Relaxed structures from a DFT study of Ru at the Σ5 (001) twist grain boundary in bcc Mo

They can include metastable forms and reference structures, such as a clean host or a free molecule. Learned potentials proposed many of the starting structures, and made any amorphous part.

A periodic cell (Mo163Ru), relaxed in r2SCAN with the first 32 atoms held:
164
Lattice="9.9636 0 0 0 9.9636 0 -1.9842 1.9842 26.1971" pbc="T T T"
Mo 8.542 0.077 0
Mo 5.398 1.915 0
Mo 3.56 5.059 0
Mo 0.416 6.897 0
Mo 2.547 2.244 0.391
Mo 6.412 4.729 0.389
Mo 7.529 7.226 0.391
Mo 1.431 9.711 0.389
Mo 3.637 0.346 1.726
Mo 0.344 1.646 1.73
Mo 8.619 5.328 1.726
Mo 5.326 6.629 1.73
Mo 7.367 2.426 1.924
Mo 4.48 3.487 1.946
Mo 1.596 4.55 1.923
Mo 2.384 7.408 1.924
Mo 9.462 8.469 1.946
Mo 6.578 9.532 1.923
Mo 4.986 2.981 24.251
Mo 1.066 5.079 24.274
Mo 3.925 5.868 24.273
Mo 0.004 7.963 24.251
Mo 6.049 10.062 24.274
Mo -1.057 10.85 24.273
Mo 1.845 2.138 24.471
Mo -1.837 3.827 24.467
Mo 6.827 7.12 24.471
Mo 3.145 8.81 24.467
Mo 6.228 4.914 25.808
Mo -1.239 6.03 25.807
Mo 1.246 9.896 25.808
Mo 3.743 11.012 25.807
Mo 8.49 0.494 3.418
Mo 5.458 1.497 3.413
Mo 2.486 2.453 3.402
Mo 9.465 3.487 3.41
Mo 6.481 4.522 3.397
Mo 3.507 5.477 3.421
Mo 0.477 6.479 3.414
Mo 7.467 7.434 3.4
Mo 4.483 8.467 3.411
Mo 1.5 9.503 3.397
Mo 3.489 0.488 4.95
Mo 0.497 1.504 4.949
Mo 8.473 5.47 4.95
Mo 7.471 2.491 4.989
Mo 4.486 3.486 5.004
Mo 1.502 4.484 4.998
Mo 5.478 6.486 4.951
Mo 2.491 7.472 4.993
Mo 9.47 8.467 5.004
Mo 6.482 9.465 4.997
Mo -0.492 3.485 6.547
Mo 6.477 4.485 6.543
Mo 4.49 8.466 6.548
Mo 1.497 9.469 6.545
Mo 5.481 1.493 6.552
Mo 2.495 2.49 6.555
Mo 3.494 5.476 6.567
Mo 0.499 6.476 6.553
Mo 7.477 7.471 6.552
Mo 8.476 10.455 6.559
Mo 0.502 1.495 8.104
Mo 7.483 2.488 8.113
Mo 8.467 5.479 8.108
Mo 5.482 6.477 8.114
Mo 2.5 7.471 8.126
Mo 3.486 10.461 8.11
Mo 4.493 3.477 8.16
Mo 1.498 4.493 8.165
Mo -0.491 8.459 8.16
Mo 6.48 9.474 8.158
Mo 5.489 1.485 9.682
Mo 2.507 2.535 9.712
Mo -0.475 3.481 9.683
Mo 6.457 4.482 9.684
Mo 3.489 5.43 9.724
Mo 0.51 6.473 9.684
Mo 7.493 7.508 9.698
Mo 4.515 8.456 9.691
Mo 1.481 9.475 9.685
Mo 8.473 10.418 9.704
Mo 0.522 1.52 11.17
Mo 7.582 2.545 11.172
Mo 8.369 5.41 11.181
Mo 5.481 6.474 11.187
Mo 2.621 7.534 11.204
Mo 3.385 10.399 11.184
Mo 4.65 3.331 11.376
Mo 1.328 4.679 11.408
Mo -0.322 8.309 11.38
Mo 6.324 9.613 11.381
Mo 2.462 2.788 12.707
Ru 3.584 5.263 12.671
Mo 7.423 7.711 12.701
Mo 8.542 10.212 12.703
Mo 6.442 4.831 13.042
Mo -0.441 3.087 13.072
Mo 4.539 8.076 13.078
Mo 1.421 9.898 13.108
Mo 6.73 2.037 13.49
Mo -0.756 5.921 13.501
Mo 1.739 7.034 13.483
Mo 4.233 10.925 13.489
Mo 4.82 3.173 14.803
Mo 1.142 4.818 14.822
Mo -0.143 8.12 14.826
Mo 6.128 9.792 14.806
Mo 1.927 1.889 15.001
Mo 7.968 3.98 15.044
Mo 4.016 6.055 14.971
Mo 6.898 6.866 15.016
Mo 2.983 8.963 15.034
Mo -0.935 11.055 15.022
Mo 6.931 1.982 16.484
Mo -0.004 3.004 16.506
Mo 2.98 3.979 16.509
Mo 5.964 4.965 16.499
Mo -0.965 5.978 16.495
Mo 1.963 6.959 16.488
Mo 4.972 7.981 16.495
Mo 7.97 8.959 16.503
Mo 1.001 9.941 16.511
Mo 4.023 10.965 16.484
Mo 4.97 2.988 18.03
Mo 1.003 4.975 18.043
Mo -0.012 7.968 18.036
Mo 5.986 9.955 18.033
Mo 1.991 1.982 18.087
Mo 7.968 3.979 18.095
Mo 3.983 5.977 18.075
Mo 6.971 6.963 18.085
Mo 2.99 8.961 18.092
Mo -0.998 10.958 18.081
Mo 6.97 1.99 19.633
Mo -0.002 2.986 19.646
Mo 2.989 3.977 19.642
Mo 5.98 4.975 19.648
Mo -0.998 5.973 19.644
Mo 1.99 6.972 19.636
Mo 4.982 7.969 19.643
Mo 7.971 8.959 19.639
Mo 3.986 10.955 19.641
Mo 1 9.955 19.652
Mo 1.985 1.988 21.246
Mo 4.983 2.984 21.19
Mo 7.982 3.976 21.25
Mo 0.997 4.981 21.2
Mo 3.986 5.969 21.206
Mo 6.966 6.97 21.245
Mo 0.002 7.966 21.191
Mo 3.001 8.958 21.249
Mo 5.978 9.962 21.197
Mo -0.997 10.95 21.206
Mo 6.974 2.007 22.777
Mo 0.002 2.982 22.786
Mo 2.995 3.957 22.782
Mo 6.018 4.98 22.797
Mo -1.032 5.966 22.795
Mo 1.993 6.988 22.777
Mo 4.985 7.964 22.785
Mo 7.977 8.94 22.781
Mo 1.037 9.962 22.798
Mo 3.952 10.948 22.794

A periodic cell (Mo163Ru), relaxed in r2SCAN with the first 32 atoms held:
164
Lattice="9.9636 0 0 0 9.9636 0 -1.9842 1.9842 26.1971" pbc="T T T"
Mo 8.542 0.077 0
Mo 5.398 1.915 0
Mo 3.56 5.059 0
Mo 0.416 6.897 0
Mo 2.547 2.244 0.391
Mo 6.412 4.729 0.389
Mo 7.529 7.226 0.391
Mo 1.431 9.711 0.389
Mo 3.637 0.346 1.726
Mo 0.344 1.646 1.73
Mo 8.619 5.328 1.726
Mo 5.326 6.629 1.73
Mo 7.367 2.426 1.924
Mo 4.48 3.487 1.946
Mo 1.596 4.55 1.923
Mo 2.384 7.408 1.924
Mo 9.462 8.469 1.946
Mo 6.578 9.532 1.923
Mo 4.986 2.981 24.251
Mo 1.066 5.079 24.274
Mo 3.925 5.868 24.273
Mo 0.004 7.963 24.251
Mo 6.049 10.062 24.274
Mo -1.057 10.85 24.273
Mo 1.845 2.138 24.471
Mo -1.837 3.827 24.467
Mo 6.827 7.12 24.471
Mo 3.145 8.81 24.467
Mo 6.228 4.914 25.808
Mo -1.239 6.03 25.807
Mo 1.246 9.896 25.808
Mo 3.743 11.012 25.807
Mo 8.486 0.495 3.419
Mo 5.454 1.497 3.414
Mo 2.481 2.453 3.403
Mo 9.461 3.486 3.411
Mo 6.476 4.521 3.396
Mo 3.504 5.476 3.42
Mo 0.473 6.479 3.413
Mo 7.463 7.435 3.4
Mo 4.478 8.468 3.412
Mo 1.496 9.504 3.397
Mo 8.466 5.468 4.949
Mo 5.472 6.485 4.949
Mo 3.483 0.487 4.953
Mo 0.491 1.504 4.951
Mo 7.464 2.489 4.989
Mo 4.48 3.484 5.005
Mo 1.495 4.481 4.996
Mo 2.484 7.471 4.989
Mo 9.463 8.466 5.004
Mo 6.475 9.465 4.997
Mo 9.462 3.486 6.549
Mo 6.468 4.486 6.542
Mo 1.486 9.469 6.544
Mo 5.471 1.493 6.553
Mo 2.485 2.489 6.559
Mo 3.483 5.474 6.563
Mo 0.489 6.476 6.552
Mo 7.465 7.473 6.551
Mo 4.479 8.466 6.55
Mo 8.466 10.457 6.559
Mo 0.49 1.493 8.114
Mo 7.471 2.49 8.114
Mo 8.455 5.481 8.107
Mo 5.47 6.475 8.104
Mo 2.488 7.471 8.116
Mo 3.474 10.46 8.12
Mo 4.479 3.473 8.167
Mo 1.485 4.489 8.159
Mo -0.502 8.457 8.16
Mo 6.468 9.471 8.159
Mo 5.468 1.495 9.684
Mo 2.49 2.535 9.721
Mo -0.479 3.485 9.69
Mo 6.454 4.485 9.678
Mo 3.47 5.43 9.716
Mo 0.488 6.483 9.68
Mo 7.468 7.511 9.7
Mo 4.497 8.456 9.691
Mo 1.464 9.475 9.686
Mo 8.448 10.421 9.702
Mo 0.498 1.493 11.185
Mo 7.574 2.555 11.179
Mo 8.359 5.419 11.175
Mo 5.457 6.447 11.169
Mo 2.592 7.529 11.181
Mo 3.356 10.394 11.207
Mo 4.652 3.285 11.404
Mo 1.326 4.636 11.38
Mo -0.344 8.315 11.379
Mo 6.301 9.621 11.383
Ru 2.398 2.706 12.667
Mo 3.519 5.178 12.708
Mo 7.404 7.718 12.7
Mo 8.521 10.217 12.704
Mo -0.455 3.129 13.049
Mo 6.419 4.883 13.076
Mo 4.563 8.03 13.106
Mo 1.437 9.86 13.085
Mo 6.741 2.047 13.497
Mo -0.746 5.93 13.492
Mo 1.753 7.006 13.485
Mo 4.244 10.896 13.486
Mo 4.843 3.143 14.828
Mo 1.163 4.793 14.799
Mo -0.142 8.132 14.814
Mo 6.128 9.808 14.821
Mo 1.968 1.909 14.969
Mo 7.98 3.986 15.043
Mo 4.056 6.074 15.002
Mo 6.919 6.872 15.021
Mo 3.002 8.967 15.033
Mo -0.915 11.061 15.018
Mo 6.949 1.985 16.491
Mo 0.02 2.999 16.493
Mo 3.004 3.984 16.508
Mo 5.989 4.96 16.511
Mo -0.947 5.981 16.489
Mo 1.962 6.962 16.48
Mo 4.984 7.986 16.506
Mo 7.979 8.968 16.502
Mo 1.012 9.946 16.5
Mo 4.022 10.968 16.493
Mo 4.98 2.989 18.04
Mo 1.013 4.976 18.034
Mo -0.002 7.973 18.03
Mo 5.995 9.959 18.039
Mo 2.002 1.982 18.082
Mo 7.981 3.98 18.095
Mo 3.995 5.978 18.079
Mo 6.983 6.966 18.088
Mo 2.995 8.962 18.091
Mo -0.985 10.96 18.078
Mo 6.98 1.99 19.636
Mo 0.008 2.986 19.642
Mo 2.997 3.977 19.642
Mo -0.988 5.974 19.642
Mo 1.997 6.972 19.632
Mo 4.988 7.969 19.646
Mo 7.979 8.96 19.638
Mo 1.007 9.955 19.649
Mo 3.993 10.955 19.645
Mo 5.99 4.974 19.652
Mo 1.99 1.988 21.246
Mo 4.989 2.985 21.193
Mo 7.989 3.977 21.25
Mo 1.003 4.982 21.197
Mo 3.99 5.97 21.206
Mo 6.973 6.971 21.247
Mo 0.008 7.967 21.19
Mo 3.006 8.959 21.249
Mo 5.984 9.964 21.199
Mo -0.99 10.951 21.205
Mo 6.978 2.006 22.777
Mo 0.006 2.983 22.785
Mo 2.998 3.958 22.782
Mo 6.022 4.981 22.799
Mo -1.027 5.966 22.794
Mo 1.995 6.988 22.776
Mo 4.987 7.965 22.786
Mo 7.981 8.94 22.781
Mo 1.04 9.962 22.798
Mo 3.954 10.949 22.795

A periodic cell (Mo163Ru), relaxed in r2SCAN with the first 32 atoms held:
164
Lattice="9.9636 0 0 0 9.9636 0 -1.9842 1.9842 26.1971" pbc="T T T"
Mo 8.542 0.077 0
Mo 5.398 1.915 0
Mo 3.56 5.059 0
Mo 0.416 6.897 0
Mo 2.547 2.244 0.391
Mo 6.412 4.729 0.389
Mo 7.529 7.226 0.391
Mo 1.431 9.711 0.389
Mo 3.637 0.346 1.726
Mo 0.344 1.646 1.73
Mo 8.619 5.328 1.726
Mo 5.326 6.629 1.73
Mo 7.367 2.426 1.924
Mo 4.48 3.487 1.946
Mo 1.596 4.55 1.923
Mo 2.384 7.408 1.924
Mo 9.462 8.469 1.946
Mo 6.578 9.532 1.923
Mo 4.986 2.981 24.251
Mo 1.066 5.079 24.274
Mo 3.925 5.868 24.273
Mo 0.004 7.963 24.251
Mo 6.049 10.062 24.274
Mo -1.057 10.85 24.273
Mo 1.845 2.138 24.471
Mo -1.837 3.827 24.467
Mo 6.827 7.12 24.471
Mo 3.145 8.81 24.467
Mo 6.228 4.914 25.808
Mo -1.239 6.03 25.807
Mo 1.246 9.896 25.808
Mo 3.743 11.012 25.807
Mo 8.486 0.493 3.422
Mo 5.455 1.497 3.416
Mo 2.483 2.451 3.402
Mo 9.463 3.485 3.412
Mo 6.477 4.521 3.399
Mo 3.504 5.476 3.422
Mo 0.474 6.478 3.415
Mo 7.464 7.433 3.402
Mo 4.479 8.467 3.412
Mo 1.496 9.501 3.4
Mo 3.484 0.485 4.949
Mo 0.491 1.504 4.945
Mo 8.466 5.468 4.946
Mo 5.472 6.485 4.945
Mo 7.466 2.488 4.986
Mo 4.481 3.483 5.002
Mo 1.495 4.48 4.994
Mo 2.483 7.469 4.993
Mo 9.464 8.466 5.003
Mo 6.478 9.463 4.996
Mo 9.463 3.483 6.548
Mo 6.468 4.484 6.545
Mo 4.481 8.466 6.549
Mo 1.485 9.465 6.548
Mo 5.471 1.493 6.552
Mo 2.485 2.488 6.556
Mo 3.484 5.471 6.567
Mo 0.49 6.473 6.554
Mo 7.467 7.471 6.555
Mo 8.466 10.455 6.564
Mo 0.488 1.498 8.093
Mo 7.471 2.486 8.107
Mo 8.447 5.475 8.099
Mo 5.465 6.477 8.098
Mo 2.487 7.465 8.122
Mo 3.475 10.45 8.115
Mo 4.482 3.463 8.156
Mo 1.486 4.49 8.158
Mo -0.499 8.457 8.164
Mo 6.475 9.471 8.156
Mo 5.466 1.488 9.674
Mo 2.498 2.512 9.719
Mo -0.484 3.487 9.682
Mo 6.442 4.489 9.679
Mo 3.452 5.427 9.723
Mo 0.477 6.47 9.674
Mo 7.478 7.515 9.718
Mo 4.501 8.461 9.671
Mo 1.468 9.455 9.684
Mo 8.455 10.41 9.717
Mo 0.495 1.497 11.139
Mo 5.45 6.482 11.14
Ru 2.586 7.519 11.136
Mo 7.573 2.557 11.166
Mo 8.347 5.412 11.175
Mo 3.348 10.308 11.201
Mo 4.673 3.296 11.389
Mo 1.306 4.676 11.381
Mo -0.261 8.3 11.392
Mo 6.252 9.64 11.394
Mo 2.431 2.764 12.674
Mo 3.55 5.217 12.677
Mo 7.429 7.735 12.669
Mo 8.499 10.197 12.68
Mo -0.375 3.019 13.124
Mo 6.363 4.962 13.131
Mo 4.703 7.946 13.218
Mo 1.29 10.011 13.215
Mo 1.819 7.088 13.433
Mo 6.752 2.063 13.477
Mo -0.732 5.931 13.472
Mo 4.198 10.92 13.472
Mo 4.855 3.123 14.829
Mo 1.155 4.875 14.81
Mo -0.101 8.093 14.823
Mo 6.107 9.838 14.812
Mo 1.943 1.917 15.023
Mo 7.987 3.997 15.019
Mo 4.052 6.072 15.019
Mo 6.947 6.885 15.019
Mo 3.002 8.98 14.997
Mo -0.939 11.056 15.019
Mo 6.951 1.997 16.494
Mo 0.003 3.013 16.503
Mo 3 3.992 16.497
Mo 5.998 4.968 16.507
Mo -0.947 5.985 16.5
Mo 1.975 6.981 16.488
Mo 4.989 7.992 16.508
Mo 7.982 8.97 16.487
Mo 1.011 9.951 16.513
Mo 4.029 10.965 16.5
Mo 4.981 2.993 18.04
Mo 1.015 4.984 18.042
Mo -0.001 7.977 18.04
Mo 5.999 9.963 18.04
Mo 2.002 1.991 18.09
Mo 7.981 3.985 18.092
Mo 3.997 5.984 18.083
Mo 6.986 6.972 18.087
Mo 2.999 8.969 18.086
Mo -0.985 10.963 18.08
Mo 6.979 1.994 19.638
Mo 0.007 2.991 19.646
Mo 2.998 3.983 19.64
Mo -0.986 5.98 19.646
Mo 2 6.978 19.636
Mo 4.99 7.974 19.648
Mo 7.98 8.964 19.637
Mo 3.994 10.96 19.645
Mo 5.991 4.98 19.652
Mo 1.009 9.961 19.654
Mo 1.992 1.992 21.248
Mo 4.99 2.989 21.193
Mo 7.99 3.981 21.25
Mo 1.005 4.985 21.2
Mo 3.992 5.973 21.208
Mo 6.973 6.973 21.247
Mo 0.007 7.97 21.193
Mo 3.007 8.962 21.249
Mo 5.986 9.967 21.199
Mo -0.99 10.955 21.207
Mo 6.978 2.009 22.779
Mo 0.006 2.985 22.786
Mo 2.999 3.959 22.783
Mo 6.022 4.983 22.799
Mo -1.027 5.969 22.796
Mo 1.996 6.99 22.778
Mo 4.988 7.967 22.787
Mo 7.98 8.942 22.782
Mo 1.041 9.964 22.8
Mo 3.955 10.951 22.795

A periodic cell (Mo163Ru), relaxed in r2SCAN with the first 32 atoms held:
164
Lattice="9.9636 0 0 0 9.9636 0 -1.9842 1.9842 26.1971" pbc="T T T"
Mo 8.542 0.077 0
Mo 5.398 1.915 0
Mo 3.56 5.059 0
Mo 0.416 6.897 0
Mo 2.547 2.244 0.391
Mo 6.412 4.729 0.389
Mo 7.529 7.226 0.391
Mo 1.431 9.711 0.389
Mo 3.637 0.346 1.726
Mo 0.344 1.646 1.73
Mo 8.619 5.328 1.726
Mo 5.326 6.629 1.73
Mo 7.367 2.426 1.924
Mo 4.48 3.487 1.946
Mo 1.596 4.55 1.923
Mo 2.384 7.408 1.924
Mo 9.462 8.469 1.946
Mo 6.578 9.532 1.923
Mo 4.986 2.981 24.251
Mo 1.066 5.079 24.274
Mo 3.925 5.868 24.273
Mo 0.004 7.963 24.251
Mo 6.049 10.062 24.274
Mo -1.057 10.85 24.273
Mo 1.845 2.138 24.471
Mo -1.837 3.827 24.467
Mo 6.827 7.12 24.471
Mo 3.145 8.81 24.467
Mo 6.228 4.914 25.808
Mo -1.239 6.03 25.807
Mo 1.246 9.896 25.808
Mo 3.743 11.012 25.807
Mo 8.49 0.496 3.421
Mo 5.458 1.498 3.416
Mo 2.486 2.454 3.404
Mo 9.465 3.487 3.412
Mo 6.479 4.524 3.398
Mo 3.507 5.478 3.421
Mo 0.478 6.48 3.417
Mo 7.468 7.437 3.404
Mo 4.483 8.47 3.413
Mo 1.5 9.504 3.398
Mo 0.497 1.507 4.945
Mo 8.471 5.471 4.947
Mo 5.478 6.489 4.945
Mo 3.49 0.491 4.954
Mo 7.472 2.491 4.986
Mo 4.487 3.489 5.002
Mo 1.5 4.486 4.995
Mo 2.489 7.475 4.989
Mo 9.468 8.469 5.004
Mo 6.482 9.466 4.995
Mo 6.476 4.49 6.543
Mo 1.495 9.471 6.544
Mo 5.481 1.499 6.554
Mo 2.495 2.495 6.56
Mo -0.493 3.489 6.55
Mo 3.493 5.478 6.563
Mo 0.499 6.479 6.552
Mo 7.477 7.475 6.556
Mo 4.491 8.471 6.553
Mo 8.475 10.458 6.563
Mo 0.508 1.494 8.098
Mo 7.491 2.494 8.106
Mo 8.467 5.484 8.101
Mo 5.484 6.473 8.093
Mo 2.5 7.483 8.12
Mo 3.488 10.468 8.116
Mo 4.492 3.477 8.16
Mo 1.496 4.505 8.154
Mo -0.497 8.46 8.159
Mo 6.477 9.475 8.162
Mo 5.501 1.502 9.675
Mo 2.526 2.542 9.72
Mo -0.463 3.481 9.686
Mo 6.463 4.482 9.677
Mo 3.48 5.456 9.721
Mo 0.511 6.484 9.674
Mo 7.487 7.522 9.714
Mo 4.511 8.479 9.692
Mo 1.477 9.472 9.665
Mo 8.464 10.417 9.721
Mo 0.53 1.487 11.14
Mo 5.484 6.473 11.138
Ru 3.391 10.409 11.143
Mo 7.593 2.554 11.171
Mo 8.367 5.411 11.17
Mo 2.627 7.62 11.196
Mo 4.67 3.295 11.376
Mo 1.305 4.673 11.391
Mo -0.275 8.295 11.391
Mo 6.245 9.631 11.393
Mo 2.429 2.755 12.675
Mo 3.548 5.207 12.675
Mo 7.444 7.737 12.679
Mo 8.514 10.2 12.673
Mo -0.377 3.007 13.131
Mo 6.361 4.95 13.123
Mo 4.688 7.928 13.205
Mo 1.28 9.988 13.222
Mo 4.166 10.847 13.435
Mo 6.718 2.041 13.47
Mo -0.766 5.908 13.481
Mo 1.789 7.017 13.47
Mo 4.831 3.091 14.816
Mo 1.132 4.843 14.824
Mo -0.122 8.093 14.817
Mo 6.087 9.838 14.817
Mo 1.934 1.895 15.018
Mo 7.963 3.974 15.019
Mo 4.044 6.051 15.022
Mo 6.924 6.874 15.018
Mo 2.985 8.955 14.998
Mo -0.961 11.046 15.02
Mo 6.932 1.983 16.495
Mo -0.013 3 16.503
Mo 2.985 3.975 16.496
Mo 5.982 4.954 16.508
Mo -0.966 5.97 16.499
Mo 1.956 6.966 16.495
Mo 4.974 7.981 16.507
Mo 7.967 8.959 16.487
Mo 0.996 9.94 16.513
Mo 4.011 10.95 16.492
Mo 4.969 2.983 18.039
Mo 1.003 4.974 18.043
Mo -0.014 7.967 18.037
Mo 5.985 9.954 18.043
Mo 1.991 1.98 18.091
Mo 7.968 3.978 18.092
Mo 3.986 5.972 18.082
Mo 6.973 6.964 18.088
Mo 2.986 8.957 18.086
Mo -0.998 10.955 18.08
Mo 6.97 1.986 19.638
Mo -0.002 2.982 19.646
Mo 2.988 3.974 19.64
Mo -0.996 5.971 19.646
Mo 1.99 6.969 19.636
Mo 4.981 7.965 19.648
Mo 7.97 8.957 19.637
Mo 3.984 10.951 19.644
Mo 5.981 4.971 19.652
Mo 0.999 9.952 19.654
Mo 1.985 1.986 21.248
Mo 4.982 2.982 21.193
Mo 7.982 3.975 21.25
Mo 0.997 4.979 21.201
Mo 3.985 5.967 21.207
Mo 6.966 6.968 21.247
Mo 0 7.964 21.192
Mo 3.001 8.957 21.249
Mo 5.979 9.961 21.201
Mo -0.996 10.949 21.207
Mo 6.974 2.005 22.778
Mo 0.003 2.981 22.786
Mo 2.995 3.957 22.783
Mo 6.019 4.979 22.799
Mo -1.031 5.965 22.797
Mo 1.992 6.987 22.777
Mo 4.984 7.963 22.787
Mo 7.977 8.938 22.783
Mo 1.037 9.96 22.799
Mo 3.951 10.947 22.795

A periodic cell (Mo163Ru), relaxed in r2SCAN with the first 32 atoms held:
164
Lattice="9.9636 0 0 0 9.9636 0 -1.9842 1.9842 26.1971" pbc="T T T"
Mo 8.542 0.077 0
Mo 5.398 1.915 0
Mo 3.56 5.059 0
Mo 0.416 6.897 0
Mo 2.547 2.244 0.391
Mo 6.412 4.729 0.389
Mo 7.529 7.226 0.391
Mo 1.431 9.711 0.389
Mo 3.637 0.346 1.726
Mo 0.344 1.646 1.73
Mo 8.619 5.328 1.726
Mo 5.326 6.629 1.73
Mo 7.367 2.426 1.924
Mo 4.48 3.487 1.946
Mo 1.596 4.55 1.923
Mo 2.384 7.408 1.924
Mo 9.462 8.469 1.946
Mo 6.578 9.532 1.923
Mo 4.986 2.981 24.251
Mo 1.066 5.079 24.274
Mo 3.925 5.868 24.273
Mo 0.004 7.963 24.251
Mo 6.049 10.062 24.274
Mo -1.057 10.85 24.273
Mo 1.845 2.138 24.471
Mo -1.837 3.827 24.467
Mo 6.827 7.12 24.471
Mo 3.145 8.81 24.467
Mo 6.228 4.914 25.808
Mo -1.239 6.03 25.807
Mo 1.246 9.896 25.808
Mo 3.743 11.012 25.807
Mo 8.487 0.495 3.423
Mo 5.457 1.497 3.415
Mo 2.484 2.453 3.404
Mo 9.463 3.485 3.412
Mo 6.478 4.52 3.4
Mo 3.505 5.476 3.421
Mo 0.475 6.479 3.415
Mo 7.466 7.434 3.402
Mo 4.482 8.469 3.414
Mo 1.497 9.503 3.398
Mo 3.485 0.488 4.949
Mo 8.469 5.468 4.946
Mo 5.475 6.486 4.944
Mo 0.493 1.504 4.957
Mo 7.469 2.488 4.989
Mo 4.484 3.485 5.003
Mo 1.498 4.48 4.995
Mo 2.486 7.471 4.986
Mo 9.465 8.468 5.003
Mo 6.478 9.464 4.995
Mo 6.472 4.484 6.545
Mo 0.494 6.474 6.55
Mo 1.489 9.468 6.545
Mo 5.476 1.493 6.551
Mo 2.489 2.49 6.562
Mo -0.495 3.483 6.55
Mo 3.489 5.472 6.562
Mo 7.47 7.471 6.554
Mo 4.485 8.467 6.551
Mo 8.471 10.454 6.569
Mo 0.495 1.492 8.126
Mo 7.485 2.485 8.118
Mo 8.459 5.482 8.098
Mo 5.477 6.474 8.095
Mo 2.498 7.464 8.104
Mo 3.471 10.461 8.111
Mo 4.495 3.473 8.158
Mo 1.493 4.485 8.159
Mo -0.499 8.459 8.161
Mo 6.463 9.47 8.155
Mo 5.48 1.492 9.68
Mo 2.513 2.543 9.722
Mo -0.475 3.495 9.674
Mo 6.464 4.472 9.681
Mo 3.481 5.431 9.711
Mo 0.497 6.473 9.671
Mo 7.478 7.513 9.708
Mo 4.495 8.473 9.688
Mo 1.471 9.449 9.666
Mo 8.446 10.4 9.726
Ru 0.499 1.488 11.115
Mo 5.48 6.472 11.141
Mo 7.637 2.545 11.167
Mo 8.361 5.404 11.17
Mo 2.596 7.537 11.166
Mo 3.32 10.397 11.171
Mo 4.698 3.297 11.398
Mo 1.292 4.652 11.389
Mo -0.294 8.292 11.387
Mo 6.261 9.647 11.401
Mo 2.422 2.745 12.664
Mo 3.535 5.201 12.68
Mo 7.426 7.744 12.677
Mo 8.538 10.2 12.665
Mo -0.308 2.982 13.196
Mo 6.338 4.972 13.151
Mo 4.629 7.971 13.151
Mo 1.308 9.963 13.199
Mo 6.763 2.039 13.458
Mo -0.767 5.911 13.474
Mo 1.772 7.035 13.472
Mo 4.203 10.908 13.46
Mo 4.857 3.107 14.822
Mo 1.134 4.838 14.815
Mo -0.13 8.103 14.82
Mo 6.108 9.835 14.817
Mo 1.946 1.901 15.018
Mo 7.975 3.976 15.005
Mo 4.042 6.064 15.015
Mo 6.925 6.878 15.014
Mo 2.993 8.969 15.006
Mo -0.944 11.04 15.018
Mo 6.944 1.984 16.492
Mo -0.005 3.002 16.507
Mo 2.993 3.981 16.494
Mo 5.987 4.957 16.506
Mo -0.958 5.973 16.494
Mo 1.961 6.97 16.49
Mo 4.979 7.986 16.5
Mo 7.973 8.961 16.494
Mo 1.007 9.941 16.512
Mo 4.022 10.959 16.496
Mo 4.975 2.986 18.039
Mo 1.009 4.975 18.041
Mo -0.008 7.967 18.038
Mo 5.99 9.956 18.042
Mo 1.997 1.982 18.088
Mo 7.974 3.979 18.089
Mo 3.992 5.975 18.079
Mo 6.977 6.964 18.086
Mo 2.992 8.959 18.089
Mo -0.991 10.957 18.08
Mo 6.975 1.988 19.636
Mo 0.003 2.984 19.647
Mo 2.992 3.977 19.639
Mo -0.992 5.972 19.644
Mo 1.993 6.97 19.635
Mo 4.984 7.966 19.645
Mo 7.975 8.957 19.639
Mo 3.99 10.954 19.645
Mo 5.986 4.973 19.651
Mo 1.004 9.955 19.653
Mo 1.988 1.987 21.247
Mo 4.986 2.984 21.193
Mo 7.985 3.976 21.249
Mo 1 4.981 21.199
Mo 3.989 5.969 21.206
Mo 6.97 6.969 21.246
Mo 0.004 7.966 21.192
Mo 3.004 8.958 21.249
Mo 5.982 9.962 21.2
Mo -0.993 10.95 21.207
Mo 6.976 2.006 22.778
Mo 0.004 2.982 22.787
Mo 2.997 3.958 22.782
Mo 6.021 4.98 22.799
Mo -1.029 5.966 22.795
Mo 1.994 6.988 22.778
Mo 4.986 7.964 22.786
Mo 7.978 8.939 22.782
Mo 1.039 9.961 22.799
Mo 3.953 10.948 22.796
